Relaxed structures: P63/mmc Ta4AlC3(0001) on Fm-3m SrO(100)

5 cells of Ta4AlC3(0001) on 3 of SrO(100), with [1-100] along [001]; the film is strained by −0.9% and −4.7% in the plane and +2.7% along its normal. The learned potential PET-MAD placed the film on the substrate, for up to three pairs of terminations. DFT then relaxed up to 6 Å on each side of the interface, with the rest of the substrate held and the rest of the film rigid, and the same atoms of each slab alone.

The interface (5 Al, 15 C, 21 O, 21 Sr and 20 Ta atoms), relaxed in r2SCAN+rVV10:
82
Lattice="3.6408 3.6408 0 -7.2816 3.6408 0 0 0 43.2" pbc="T T F"
Sr 0 0 7.245
Sr -3.641 3.641 7.245
Sr 0 3.641 7.245
O -1.821 1.816 7.316
O -5.462 5.457 7.316
O -1.821 5.457 7.316
O -0.001 0.001 9.797
Sr -1.82 1.822 9.796
Sr 1.821 1.822 9.796
O -3.642 3.642 9.797
O -0.001 3.642 9.797
Sr -1.82 5.463 9.796
Sr 0 0 12.377
O -1.82 1.82 12.377
O 1.82 1.82 12.377
Sr -3.641 3.641 12.377
Sr 0 3.641 12.377
O -1.82 5.461 12.377
O 0 0 14.951
Sr -1.82 1.82 14.951
Sr 1.82 1.82 14.951
O -3.641 3.641 14.951
O 0 3.641 14.951
Sr -1.82 5.461 14.951
Sr 0 0 17.526
O -1.82 1.82 17.526
O 1.82 1.82 17.526
Sr -3.641 3.641 17.526
Sr 0 3.641 17.526
O -1.82 5.461 17.526
Sr -1.813 5.455 20.027
Sr -1.808 1.811 20.111
O -3.629 3.629 20.117
O -0.036 3.681 20.115
Sr -5.453 5.457 20.107
O -3.587 7.232 20.116
O -1.854 1.868 22.504
O -5.378 5.393 22.482
Sr -0.054 0.06 22.787
Sr -3.621 3.621 22.77
Sr 0.085 3.562 22.779
O -1.756 5.391 23.491
Ta -1.733 5.375 25.511
Ta -2.416 2.419 25.877
Ta -4.666 4.677 25.904
Ta -0.272 0.287 26.011
Ta 0.483 3.17 26
C -2.934 4.149 27.02
C -0.781 1.972 27.148
C -5.838 3.388 27.073
C -0.057 4.889 27.062
C 2.162 2.674 27.156
Ta -4.184 2.905 28.346
Ta -1.268 3.667 28.389
Ta 1.665 4.373 28.448
Ta -3.423 5.824 28.399
Ta 0.926 1.476 28.452
C -0.292 0.23 29.78
C -2.483 2.439 29.762
C 0.422 3.159 29.779
C -4.652 4.605 29.763
C -1.742 5.347 29.763
Ta -0.789 1.931 31.106
Ta 2.123 2.659 31.106
Ta -5.886 3.388 31.106
Ta -2.974 4.116 31.106
Ta -0.061 4.844 31.106
C 0.898 1.437 32.424
C -4.199 2.894 32.424
C -1.286 3.622 32.424
C 1.627 4.35 32.424
C -3.471 5.806 32.424
Ta -0.328 0.212 33.678
Ta -2.513 2.397 33.678
Ta 0.4 3.125 33.678
Ta -4.697 4.581 33.678
Ta -1.785 5.309 33.678
Al -0.82 1.898 35.907
Al 2.093 2.627 35.907
Al -5.917 3.355 35.907
Al -3.005 4.083 35.907
Al -0.092 4.811 35.907

The strained slab of P63/mmc Ta4AlC3(0001) alone (5 Al, 15 C and 20 Ta atoms), relaxed in r2SCAN+rVV10:
40
Lattice="3.6408 3.6408 0 -7.2816 3.6408 0 0 0 24" pbc="T T F"
Ta -0.218 0.225 7.026
Ta -2.403 2.409 7.026
Ta 0.51 3.137 7.026
Ta -4.587 4.594 7.026
Ta -1.675 5.322 7.026
C -0.715 1.913 8.212
C 2.197 2.641 8.212
C -5.812 3.369 8.212
C -2.9 4.097 8.212
C 0.013 4.825 8.212
Ta 0.976 1.418 9.529
Ta -4.122 2.875 9.529
Ta -1.209 3.603 9.529
Ta 1.704 4.331 9.529
Ta -3.393 5.787 9.529
C -0.249 0.195 10.892
C -2.434 2.379 10.892
C 0.479 3.107 10.892
C -4.618 4.564 10.892
C -1.705 5.292 10.892
Ta -0.746 1.882 12.23
Ta 2.167 2.61 12.23
Ta -5.843 3.338 12.23
Ta -2.93 4.066 12.23
Ta -0.018 4.794 12.23
C 0.942 1.388 13.547
C -4.155 2.844 13.547
C -1.243 3.572 13.547
C 1.67 4.3 13.547
C -3.427 5.757 13.547
Ta -0.285 0.163 14.801
Ta -2.47 2.347 14.801
Ta 0.443 3.075 14.801
Ta -4.654 4.532 14.801
Ta -1.741 5.26 14.801
Al -0.777 1.849 17.03
Al 2.136 2.577 17.03
Al -5.874 3.305 17.03
Al -2.961 4.033 17.03
Al -0.049 4.762 17.03

The interface (5 Al, 15 C, 21 O, 21 Sr and 20 Ta atoms), relaxed in r2SCAN+rVV10:
82
Lattice="3.6408 3.6408 0 -7.2816 3.6408 0 0 0 43.2" pbc="T T F"
Sr 0 0 7.297
Sr -3.641 3.641 7.297
Sr 0 3.641 7.297
O -1.821 1.816 7.368
O -5.462 5.457 7.368
O -1.821 5.457 7.368
O -0.001 0.001 9.849
Sr -1.82 1.822 9.847
Sr 1.821 1.822 9.847
O -3.642 3.642 9.849
O -0.001 3.642 9.849
Sr -1.82 5.463 9.847
Sr 0 0 12.429
O -1.82 1.82 12.429
O 1.82 1.82 12.429
Sr -3.641 3.641 12.429
Sr 0 3.641 12.429
O -1.82 5.461 12.429
O 0 0 15.003
Sr -1.82 1.82 15.003
Sr 1.82 1.82 15.003
O -3.641 3.641 15.003
O 0 3.641 15.003
Sr -1.82 5.461 15.003
Sr 0 0 17.578
O -1.82 1.82 17.578
O 1.82 1.82 17.578
Sr -3.641 3.641 17.578
Sr 0 3.641 17.578
O -1.82 5.461 17.578
Sr 1.818 1.82 20.089
Sr -1.825 5.471 20.148
Sr -1.813 1.82 20.152
O 0.053 3.598 20.158
O 3.635 3.639 20.206
O -3.687 3.694 20.155
O -1.79 1.823 22.527
O -1.831 5.492 22.517
Sr -3.572 3.589 22.782
Sr -0.056 3.721 22.782
Sr 3.638 3.64 22.927
O 1.751 1.757 23.543
Al 1.926 1.937 25.349
Al -1.421 1.06 25.941
Al -2.575 5.834 25.925
Al -3.472 3.186 26.032
Al -0.403 3.854 26.03
Ta -0.008 2.157 28.186
Ta -5.12 3.629 28.186
Ta -4.388 6.526 28.155
Ta -2.186 4.346 28.25
Ta 0.713 5.086 28.258
C 1.217 3.383 29.433
C -6.814 4.102 29.415
C -3.89 4.85 29.432
C -1.68 2.655 29.454
C -0.98 5.595 29.453
Ta -1.204 0.964 30.737
Ta -5.576 5.337 30.726
Ta -2.667 6.068 30.738
Ta -3.397 3.152 30.753
Ta -0.479 3.875 30.753
C -2.896 1.465 32.092
C 0.017 2.193 32.092
C -5.08 3.649 32.092
C -2.168 4.377 32.092
C -4.352 6.562 32.092
Ta -1.666 2.696 33.445
Ta 1.247 3.424 33.445
Ta -6.763 4.152 33.445
Ta -3.85 4.88 33.445
Ta -0.938 5.608 33.445
C -1.176 1.002 34.756
C -3.36 3.186 34.756
C -0.448 3.915 34.756
C -5.545 5.371 34.756
C -2.632 6.099 34.756
Ta -2.87 1.497 36.006
Ta 0.043 2.225 36.006
Ta -5.054 3.682 36.006
Ta -2.142 4.41 36.006
Ta -4.326 6.594 36.006

The strained slab of P63/mmc Ta4AlC3(0001) alone (5 Al, 15 C and 20 Ta atoms), relaxed in r2SCAN+rVV10:
40
Lattice="3.6408 3.6408 0 -7.2816 3.6408 0 0 0 24" pbc="T T F"
Al -1.232 0.975 6.945
Al 1.68 1.703 6.945
Al -3.417 3.159 6.945
Al -0.504 3.887 6.945
Al -2.689 6.072 6.945
Ta -0.013 2.188 9.23
Ta 2.9 2.916 9.23
Ta -5.11 3.644 9.23
Ta -2.198 4.373 9.23
Ta 0.715 5.101 9.23
C 0.484 0.499 10.464
C -1.701 2.683 10.464
C 1.212 3.411 10.464
C -3.885 4.868 10.464
C -0.972 5.596 10.464
Ta -1.208 0.989 11.768
Ta 1.704 1.717 11.768
Ta -3.393 3.174 11.768
Ta -0.48 3.902 11.768
Ta -2.665 6.086 11.768
C -2.895 1.487 13.114
C 0.018 2.215 13.114
C 2.93 2.943 13.114
C -5.079 3.672 13.114
C -2.167 4.4 13.114
Ta 0.519 0.534 14.468
Ta -1.665 2.718 14.468
Ta 1.248 3.446 14.468
Ta -3.849 4.903 14.468
Ta -0.937 5.631 14.468
C -1.175 1.024 15.779
C 1.738 1.752 15.779
C -3.359 3.209 15.779
C -0.447 3.937 15.779
C -2.631 6.122 15.779
Ta -2.869 1.519 17.029
Ta 0.044 2.248 17.029
Ta 2.957 2.976 17.029
Ta -5.053 3.704 17.029
Ta -2.141 4.432 17.029
